Relaxed point defects in TiNb3Sn2C2 (P3m1)

Each is one defect in a periodic cell, named by the atoms that it adds and removes. Nearby atoms may have rearranged, and its site needn't be the most stable one. Unless it was free, the lattice is the bulk crystal's, which may come from another functional.

One interstitial He atom (C6HeNb9Sn6Ti3), relaxed in r2SCAN with the lattice free:
25
Lattice="-4.9265 -2.8443 0 4.9265 -2.8443 0 0 0 13.7947" pbc="T T T"
Ti -1.595 -2.88 0.007
Ti 1.642 -2.798 0.007
Ti -0.048 -0.035 0.007
He -3.285 -1.904 1.471
Sn -0.217 -3.675 2.48
Sn 1.642 -1.207 2.48
Sn -1.425 -0.831 2.48
Nb 1.642 -2.882 4.798
Nb -4.901 -2.837 4.798
Nb -1.668 -2.837 4.798
C 0 -1.904 5.913
C 3.284 -1.904 5.913
C -3.285 -1.904 5.951
Nb -0.005 -3.797 7.058
Nb -1.637 -0.953 7.058
Nb 1.642 -0.962 7.058
Sn -1.638 -2.855 9.353
Sn 1.642 -2.847 9.353
Sn -0.005 -0.011 9.353
Nb 0.001 -3.801 11.668
Nb -1.643 -0.957 11.668
Nb 1.642 -0.955 11.668
C -3.285 -1.904 12.826
C 0 -1.904 12.787
C 3.284 -1.904 12.787

One interstitial N atom (C18NNb27Sn18Ti9), relaxed in r2SCAN with the lattice free:
73
Lattice="-4.8616 -8.4205 0 0 16.841 0 0 28.0683 -13.9468" pbc="T T T"
N -4.86 21.52 -13.121
Sn -4.86 15.907 -11.638
Sn -3.254 18.719 -11.636
Sn -1.631 21.531 -11.636
Sn -3.237 24.312 -11.636
Sn -4.86 27.134 -11.639
Sn -1.604 27.139 -11.636
Sn -3.228 29.951 -11.636
Sn -1.622 32.732 -11.636
Sn -4.86 21.52 -11.167
Nb -4.86 14.018 -9.283
Nb -3.225 16.851 -9.283
Nb -1.62 19.65 -9.269
Nb -4.86 25.262 -9.269
Nb -1.634 25.271 -9.283
Nb -3.239 28.07 -9.269
Nb -4.86 19.595 -9.213
Nb -3.193 22.483 -9.213
Nb -1.666 30.903 -9.212
C -4.86 12.151 -8.115
C -3.279 14.994 -8.098
C -4.86 17.733 -8.098
C -1.607 17.784 -8.115
C -3.234 20.582 -8.096
C -4.86 23.397 -8.096
C -1.58 23.414 -8.098
C -3.251 26.205 -8.115
C -1.624 29.002 -8.096
Nb -4.86 10.293 -6.955
Nb -3.254 13.101 -6.947
Nb -4.86 15.907 -6.945
Nb -1.627 15.919 -6.947
Nb -3.233 18.7 -6.947
Nb -4.86 21.52 -6.94
Nb -1.604 21.522 -6.947
Nb -3.231 24.339 -6.947
Nb -1.625 27.121 -6.947
Sn -4.86 2.803 -4.63
Sn -3.235 5.617 -4.63
Sn -4.86 8.396 -4.64
Sn -1.618 8.421 -4.616
Sn -3.217 11.241 -4.64
Sn -4.86 14.037 -4.616
Sn -1.624 14.038 -4.63
Sn -3.241 16.841 -4.616
Sn -1.641 19.662 -4.64
Nb -4.86 10.293 -2.428
Nb -3.264 1.889 -2.285
Nb -4.86 4.679 -2.296
Nb -1.645 4.692 -2.285
Nb -3.241 7.457 -2.285
Nb -1.595 10.309 -2.285
Nb -3.213 13.113 -2.285
Nb -1.617 15.877 -2.285
Nb -4.86 -0.934 -2.247
C -4.86 -4.654 -1.199
C -1.638 0.926 -1.199
C -3.22 9.346 -1.199
C -3.23 -1.875 -1.09
C -4.86 0.947 -1.09
C -3.248 3.749 -1.11
C -4.86 6.541 -1.11
C -1.628 6.545 -1.09
C -1.61 12.169 -1.11
Ti -4.86 -2.807 -0.056
Ti -3.238 0.002 -0.056
Ti -1.508 2.744 -0.117
Ti -4.86 2.822 -0.052
Ti -3.252 5.608 -0.052
Ti -1.62 8.422 -0.056
Ti -4.86 8.55 -0.117
Ti -3.351 11.164 -0.117
Ti -1.607 14.028 -0.052

One interstitial O atom (C18Nb27OSn18Ti9), relaxed in r2SCAN with the lattice free:
73
Lattice="-4.8661 -8.4283 0 0 16.8565 0 0 28.0942 -13.9192" pbc="T T T"
O -4.865 21.54 -13.084
Sn -4.865 15.921 -11.622
Sn -3.258 18.746 -11.621
Sn -1.641 21.546 -11.621
Sn -3.248 24.329 -11.621
Sn -4.865 27.159 -11.617
Sn -1.605 27.174 -11.621
Sn -3.222 29.974 -11.621
Sn -1.615 32.757 -11.621
Sn -4.865 21.54 -11.126
Nb -4.865 14.032 -9.272
Nb -3.228 16.866 -9.272
Nb -1.635 25.294 -9.272
Nb -4.865 19.613 -9.194
Nb -1.619 19.667 -9.248
Nb -3.195 22.504 -9.194
Nb -4.865 25.287 -9.248
Nb -3.244 28.095 -9.248
Nb -1.668 30.932 -9.194
C -4.865 12.165 -8.099
C -3.284 15.009 -8.085
C -4.865 17.746 -8.085
C -1.611 17.8 -8.099
C -3.237 20.601 -8.079
C -4.865 23.419 -8.079
C -1.579 23.437 -8.085
C -3.252 26.228 -8.099
C -1.626 29.029 -8.079
Nb -4.865 10.302 -6.943
Nb -3.258 13.114 -6.934
Nb -4.865 15.921 -6.934
Nb -1.631 15.934 -6.934
Nb -3.237 18.716 -6.934
Nb -4.865 21.54 -6.926
Nb -1.605 21.543 -6.934
Nb -3.232 24.362 -6.934
Nb -1.626 27.144 -6.934
Sn -4.865 2.805 -4.618
Sn -3.238 5.623 -4.618
Sn -4.865 8.405 -4.629
Sn -1.62 8.429 -4.604
Sn -3.221 11.251 -4.629
Sn -4.865 14.048 -4.604
Sn -1.625 14.051 -4.618
Sn -3.243 16.858 -4.604
Sn -1.642 19.679 -4.629
Nb -4.865 10.302 -2.402
Nb -3.261 1.886 -2.275
Nb -4.865 4.684 -2.278
Nb -1.64 4.694 -2.275
Nb -3.244 7.471 -2.275
Nb -1.602 10.314 -2.275
Nb -3.223 13.122 -2.275
Nb -1.619 15.899 -2.275
Nb -4.865 -0.935 -2.243
C -4.865 -4.662 -1.185
C -1.637 0.928 -1.185
C -3.225 9.356 -1.185
C -3.236 -1.875 -1.09
C -4.865 0.945 -1.09
C -3.256 3.755 -1.107
C -4.865 6.54 -1.107
C -1.627 6.553 -1.09
C -1.606 12.183 -1.107
Ti -4.865 -2.813 -0.052
Ti -3.238 0.004 -0.052
Ti -1.55 2.77 -0.142
Ti -1.625 8.432 -0.052
Ti -4.865 8.511 -0.142
Ti -3.313 11.198 -0.142
Ti -4.865 2.818 -0.05
Ti -3.249 5.616 -0.05
Ti -1.614 14.045 -0.05

One interstitial Cl atom (C18ClNb27Sn18Ti9), relaxed in r2SCAN with the lattice free:
73
Lattice="-4.8903 -8.4702 0 0 16.9404 0 0 28.234 -14.0137" pbc="T T T"
Cl -4.889 21.647 -13.133
Sn -4.889 16 -11.695
Sn -3.287 18.825 -11.683
Sn -1.643 21.672 -11.683
Sn -3.245 24.445 -11.683
Sn -4.889 27.294 -11.689
Sn -1.6 27.295 -11.683
Sn -3.244 30.142 -11.683
Sn -1.642 32.916 -11.683
Sn -4.889 21.647 -10.888
Nb -4.889 14.099 -9.297
Nb -3.242 16.951 -9.297
Nb -1.635 19.769 -9.286
Nb -4.889 25.404 -9.286
Nb -1.645 25.421 -9.297
Nb -3.252 28.239 -9.286
Nb -4.889 19.66 -9.174
Nb -3.168 22.641 -9.174
Nb -1.719 31.111 -9.174
C -4.889 12.216 -8.143
C -3.329 15.1 -8.091
C -4.889 17.801 -8.091
C -1.612 17.893 -8.143
C -3.249 20.701 -8.096
C -4.889 23.541 -8.096
C -1.558 23.57 -8.091
C -3.276 26.363 -8.143
C -1.638 29.171 -8.096
Nb -4.889 10.354 -6.991
Nb -3.287 13.172 -6.962
Nb -1.639 16.028 -6.962
Nb -3.24 18.802 -6.962
Nb -4.889 21.647 -6.951
Nb -1.6 21.642 -6.962
Nb -3.249 24.498 -6.962
Nb -1.647 27.272 -6.962
Nb -4.889 16 -6.943
Sn -4.889 2.804 -4.672
Sn -3.241 5.658 -4.672
Sn -4.889 8.459 -4.658
Sn -3.248 11.301 -4.658
Sn -1.646 14.128 -4.672
Sn -1.64 19.771 -4.658
Sn -1.632 8.473 -4.633
Sn -4.889 14.114 -4.633
Sn -3.255 16.944 -4.633
Nb -4.889 4.707 -2.362
Nb -4.889 10.354 -2.384
Nb -4.889 -0.94 -2.259
Nb -3.285 1.885 -2.324
Nb -1.643 4.729 -2.324
Nb -3.247 7.507 -2.324
Nb -1.602 10.355 -2.324
Nb -3.244 13.199 -2.324
Nb -1.64 15.977 -2.324
C -4.889 -4.671 -1.228
C -1.657 0.926 -1.228
C -3.337 3.811 -1.2
C -4.889 6.499 -1.2
C -3.23 9.396 -1.228
C -1.55 12.281 -1.2
C -3.259 -1.881 -1.122
C -4.889 0.942 -1.122
C -1.628 6.589 -1.122
Ti -1.724 2.88 -0.271
Ti -4.889 8.361 -0.271
Ti -3.163 11.35 -0.271
Ti -4.889 -2.836 -0.083
Ti -3.247 0.008 -0.083
Ti -4.889 2.83 -0.108
Ti -3.263 5.645 -0.108
Ti -1.64 8.478 -0.083
Ti -1.624 14.115 -0.108

One interstitial S atom (C18Nb27SSn18Ti9), relaxed in r2SCAN with the lattice free:
73
Lattice="-4.9273 -8.5344 0 0 17.0688 -0.0001 0 28.448 -13.7197" pbc="T T T"
S -4.926 19.914 -11.452
Sn -4.926 22.326 -11.461
Sn -2.088 27.242 -11.461
Sn -2.836 35.776 -11.461
Sn -4.926 16.154 -11.43
Sn -1.67 21.793 -11.431
Sn -3.193 24.603 -11.434
Sn -4.926 27.604 -11.434
Sn -3.254 30.328 -11.431
Sn -1.731 33.137 -11.434
Nb -4.926 14.224 -9.102
Nb -3.282 17.06 -9.08
Nb -1.633 19.917 -9.08
Nb -3.277 22.764 -9.08
Nb -4.926 25.603 -9.135
Nb -1.642 25.595 -9.08
Nb -3.291 28.451 -9.08
Nb -1.647 31.298 -9.08
Nb -4.926 19.914 -9.026
C -4.926 12.346 -7.96
C -3.299 15.163 -7.96
C -4.926 18.041 -7.952
C -1.61 17.999 -7.966
C -3.304 20.85 -7.952
C -4.926 23.742 -7.966
C -1.625 23.697 -7.96
C -3.314 26.534 -7.966
C -1.62 29.384 -7.952
Nb -4.926 10.442 -6.823
Nb -3.271 13.269 -6.827
Nb -4.926 16.135 -6.827
Nb -1.65 16.115 -6.823
Nb -3.252 18.947 -6.817
Nb -4.926 21.846 -6.817
Nb -1.653 21.803 -6.827
Nb -3.274 24.65 -6.823
Nb -1.672 27.482 -6.817
Sn -4.926 2.845 -4.54
Sn -3.28 5.691 -4.523
Sn -4.926 8.534 -4.526
Sn -1.64 8.531 -4.523
Sn -3.286 11.382 -4.523
Sn -4.926 14.224 -4.533
Sn -1.644 14.225 -4.523
Sn -3.284 17.065 -4.523
Sn -1.638 19.916 -4.523
Nb -4.926 -0.944 -2.215
Nb -3.28 1.895 -2.221
Nb -4.926 4.745 -2.221
Nb -1.644 4.739 -2.215
Nb -3.27 7.578 -2.217
Nb -4.926 10.446 -2.217
Nb -1.644 10.429 -2.221
Nb -3.28 13.274 -2.215
Nb -1.654 16.113 -2.217
C -4.926 -4.723 -1.083
C -3.299 -1.906 -1.083
C -1.64 0.948 -1.079
C -4.926 0.963 -1.091
C -3.296 3.786 -1.091
C -4.926 6.639 -1.079
C -1.625 6.629 -1.083
C -3.285 9.482 -1.079
C -1.629 12.32 -1.091
Ti -3.302 0.005 -0.069
Ti -1.655 2.858 -0.069
Ti -3.279 5.671 -0.069
Ti -4.926 8.534 -0.097
Ti -1.623 8.54 -0.069
Ti -3.27 11.392 -0.069
Ti -1.646 14.206 -0.069
Ti -4.926 -2.845 -0.03
Ti -4.926 2.845 -0.043

One interstitial Co atom (C18CoNb27Sn18Ti9), relaxed in r2SCAN with the lattice free:
73
Lattice="-4.8838 -8.4589 0 0 16.9179 0 0 28.1964 -13.8427" pbc="T T T"
Co -1.604 29.122 -12.882
Sn -4.85 15.97 -11.534
Sn -3.227 18.781 -11.518
Sn -1.604 21.591 -11.534
Sn -4.746 21.669 -11.463
Sn -3.242 24.429 -11.534
Sn -1.604 27.111 -11.463
Sn -4.865 27.24 -11.518
Sn -3.346 30.128 -11.463
Sn -1.604 32.888 -11.518
Nb -4.867 14.088 -9.161
Nb -3.229 16.906 -9.179
Nb -4.841 19.712 -9.18
Nb -1.604 19.72 -9.179
Nb -3.225 22.547 -9.161
Nb -4.863 25.364 -9.179
Nb -1.604 25.354 -9.161
Nb -3.251 28.171 -9.18
Nb -1.604 31.024 -9.18
C -1.604 29.122 -8.062
C -4.861 12.199 -8.029
C -3.228 15.028 -8.029
C -4.854 17.845 -8.029
C -1.604 17.844 -8.034
C -3.23 20.658 -8.029
C -4.864 23.487 -8.029
C -1.604 23.483 -8.005
C -3.238 26.304 -8.029
Nb -4.863 10.323 -6.877
Nb -3.227 13.142 -6.886
Nb -4.852 15.969 -6.876
Nb -1.604 15.968 -6.877
Nb -3.229 18.782 -6.877
Nb -4.865 21.6 -6.886
Nb -1.604 21.594 -6.876
Nb -3.24 24.428 -6.876
Nb -1.604 27.248 -6.886
Sn -4.857 2.804 -4.574
Sn -3.237 5.623 -4.576
Sn -4.866 8.448 -4.561
Sn -1.604 8.45 -4.576
Sn -3.235 11.263 -4.574
Sn -4.855 14.082 -4.576
Sn -1.604 14.087 -4.574
Sn -3.226 16.907 -4.561
Sn -1.604 19.717 -4.561
Nb -4.87 -0.96 -2.267
Nb -4.869 4.68 -2.255
Nb -1.604 4.697 -2.267
Nb -3.222 7.499 -2.267
Nb -1.604 10.335 -2.255
Nb -3.223 13.139 -2.255
Nb -3.233 1.867 -2.235
Nb -4.859 10.325 -2.235
Nb -1.604 15.962 -2.235
C -4.83 -4.702 -1.1
C -3.227 -1.925 -1.1
C -3.262 3.757 -1.1
C -4.865 6.534 -1.1
C -1.604 6.565 -1.087
C -3.207 9.405 -1.1
C -0.001 9.405 -1.1
C -1.604 12.204 -1.083
C -1.604 0.926 -1.033
Ti -3.367 -0.092 -0.061
Ti -1.604 2.962 -0.061
Ti -4.725 8.367 -0.061
Ti -4.862 -2.833 -0.042
Ti -4.876 2.815 -0.038
Ti -3.23 5.626 -0.042
Ti -1.604 8.443 -0.042
Ti -3.216 11.274 -0.038
Ti -1.604 14.066 -0.038

One interstitial Ni atom (C18Nb27NiSn18Ti9), relaxed in r2SCAN with the lattice free:
73
Lattice="-4.8882 -8.4665 0 0 16.9331 0 0 28.2218 -13.8256" pbc="T T T"
Ni -3.257 20.693 -12.814
Sn -3.257 18.661 -11.454
Sn -1.498 21.708 -11.454
Sn -3.257 24.46 -11.517
Sn -0.011 24.463 -11.528
Sn -4.883 27.275 -11.517
Sn -1.631 27.275 -11.517
Sn -3.257 30.085 -11.528
Sn -0.128 30.175 -11.454
Sn -1.615 32.929 -11.528
Nb -4.877 14.113 -9.156
Nb -3.257 16.918 -9.156
Nb -1.612 19.743 -9.179
Nb -3.257 22.592 -9.179
Nb -4.885 25.397 -9.178
Nb -1.63 25.397 -9.178
Nb -3.257 28.216 -9.178
Nb -0.014 28.209 -9.179
Nb -1.638 31.046 -9.156
C -3.257 20.693 -8.058
C -4.885 12.22 -8.029
C -3.257 15.048 -8
C -1.622 17.872 -8.029
C -4.882 23.518 -8.029
C -1.632 23.518 -8.029
C -3.257 26.337 -8.036
C -0.004 26.339 -8.029
C -1.629 29.154 -8.029
Nb -4.883 10.342 -6.881
Nb -3.257 13.155 -6.874
Nb -1.618 15.995 -6.874
Nb -3.257 18.817 -6.887
Nb -4.882 21.631 -6.887
Nb -1.633 21.631 -6.887
Nb -3.257 24.46 -6.881
Nb -0.008 24.461 -6.874
Nb -1.631 27.276 -6.881
Sn -3.257 5.646 -4.577
Sn -4.879 8.468 -4.563
Sn -1.636 8.468 -4.563
Sn -3.257 11.276 -4.563
Sn -0.003 11.283 -4.577
Sn -1.623 14.105 -4.579
Sn -3.257 16.935 -4.579
Sn -1.623 19.749 -4.577
Sn -0.003 22.571 -4.579
Nb -4.879 -0.949 -2.27
Nb -3.257 1.885 -2.258
Nb -4.881 4.697 -2.258
Nb -1.634 4.697 -2.258
Nb -3.257 13.176 -2.27
Nb -1.636 15.984 -2.27
Nb -3.257 7.525 -2.228
Nb -4.884 10.343 -2.228
Nb -1.63 10.343 -2.228
C -3.257 -1.885 -1.103
C -4.858 0.956 -1.108
C -1.656 0.956 -1.108
C -3.257 3.759 -1.095
C -0.029 3.775 -1.108
C -4.885 6.548 -1.108
C -1.63 6.548 -1.108
C -1.598 12.241 -1.108
C -3.257 9.404 -1.029
Ti -4.881 -2.823 -0.054
Ti -3.257 -0.009 -0.054
Ti -1.488 8.382 -0.08
Ti -3.257 11.447 -0.08
Ti -1.633 14.11 -0.054
Ti -0.139 16.849 -0.08
Ti -4.867 2.83 -0.049
Ti -1.648 2.83 -0.049
Ti -3.257 5.618 -0.049
